Relaxed structures: R-3 ZnSnF6(01-12) on R-3c InF3(01-12)

1 cell of ZnSnF6(01-12) on 1 of InF3(01-12), with [2-1-10] along [2-1-10]; the film is strained by +4.8% and +1.7% in the plane and −0.4% along its normal. The learned potential PET-MAD placed the film on the substrate, for up to three pairs of terminations. DFT then relaxed up to 6 Å on each side of the interface, with the rest of the substrate held and the rest of the film rigid, and the same atoms of each slab alone.

The interface (60 F, 10 In, 5 Sn and 5 Zn atoms), relaxed in r2SCAN+rVV10:
80
Lattice="5.0827 0 0 0 5.7461 0 0 0 51.2" pbc="T T F"
F 1.65 5.462 6.893
F 3.549 3.515 8.065
F 4.266 0.676 8.154
In 2.543 5.303 8.617
In 5.052 2.406 8.865
F 1.706 1.412 9.273
F 0.923 4.131 9.344
F 3.249 5.039 10.585
F 4.193 2.148 10.709
F 0.872 0.093 11.943
F 1.653 2.967 11.947
In 0 1.875 12.548
In 2.541 4.748 12.548
F 3.409 0.795 13.148
F 4.215 3.668 13.148
F 0.805 1.563 14.44
F 1.736 4.436 14.44
F 3.409 2.33 15.733
F 4.215 5.204 15.733
In 0 1.25 16.333
In 2.541 4.123 16.333
F 1.673 0.17 16.932
F 0.868 3.043 16.932
F 4.277 0.938 18.225
F 3.347 3.811 18.225
F 1.673 1.705 19.517
F 0.868 4.579 19.517
In 5.082 0.624 20.102
In 2.539 3.496 20.118
F 4.211 2.411 20.701
F 3.419 5.283 20.705
F 0.793 0.333 21.993
F 1.777 3.207 22.03
F 3.389 1.12 23.35
F 4.195 4.011 23.355
In 5.078 0.055 23.879
In 2.527 2.92 23.953
F 0.82 1.853 24.474
F 1.657 4.735 24.491
F 3.259 2.614 25.838
F 4.331 5.476 25.836
F 1.498 0.706 27.164
F 0.951 3.669 27.172
Zn 2.532 2.441 27.631
Sn 5.061 5.308 27.693
F 4.081 1.208 28.172
F 3.515 4.185 28.172
F 1.846 2.252 29.504
F 0.704 5.139 29.52
F 3.487 0.402 30.876
F 4.09 3.192 30.874
Sn 2.528 2.073 31.352
Zn 5.072 4.944 31.36
F 0.953 0.963 31.834
F 1.593 3.755 31.85
F 3.258 1.86 33.184
F 4.348 4.696 33.185
F 0.934 2.786 34.503
F 1.553 5.584 34.502
Zn 2.53 1.588 35.012
Sn 5.074 4.464 35.016
F 4.134 0.396 35.516
F 3.494 3.35 35.5
F 0.717 4.247 36.85
F 1.806 1.337 36.851
F 4.094 2.225 38.168
F 3.475 5.174 38.169
Sn 2.532 1.106 38.682
Zn 5.071 3.976 38.678
F 1.562 2.766 39.186
F 0.988 5.717 39.187
F 3.297 0.932 40.489
F 4.43 3.782 40.601
F 0.978 1.999 41.98
F 1.401 4.945 41.97
Zn 2.518 0.801 42.299
Sn 5.029 3.66 42.5
F 3.498 2.421 42.884
F 3.895 5.271 42.92
F 0.642 3.571 44.264

The strained slab of R-3 ZnSnF6(01-12) alone (30 F, 5 Sn and 5 Zn atoms), relaxed in r2SCAN+rVV10:
40
Lattice="5.0827 0 0 0 5.7461 0 0 0 32" pbc="T T F"
F 4.449 5.359 6.746
F 1.577 0.747 8.146
F 1.179 3.656 8.107
Sn 0.042 5.263 8.51
Zn 2.543 2.375 8.743
F 4.093 1.167 9.033
F 3.677 3.978 9.036
F 0.636 5.14 10.409
F 1.778 2.251 10.55
F 3.485 0.42 11.853
F 4.071 3.207 11.853
Zn 5.072 4.953 12.306
Sn 2.522 2.079 12.364
F 0.946 0.969 12.827
F 1.586 3.76 12.843
F 3.251 1.866 14.177
F 4.341 4.702 14.178
F 0.927 2.792 15.496
F 1.546 5.59 15.495
Zn 2.523 1.594 16.005
Sn 5.067 4.47 16.009
F 4.127 0.402 16.509
F 3.487 3.356 16.493
F 1.8 1.343 17.843
F 0.71 4.253 17.843
F 4.087 2.231 19.161
F 3.468 5.18 19.162
Sn 2.525 1.112 19.674
Zn 5.064 3.981 19.671
F 1.555 2.772 20.178
F 0.981 5.722 20.18
F 3.29 0.938 21.482
F 4.423 3.788 21.594
F 0.971 2.005 22.973
F 1.395 4.951 22.963
Zn 2.511 0.806 23.292
Sn 5.022 3.666 23.493
F 3.491 2.427 23.877
F 3.888 5.277 23.912
F 0.635 3.577 25.257
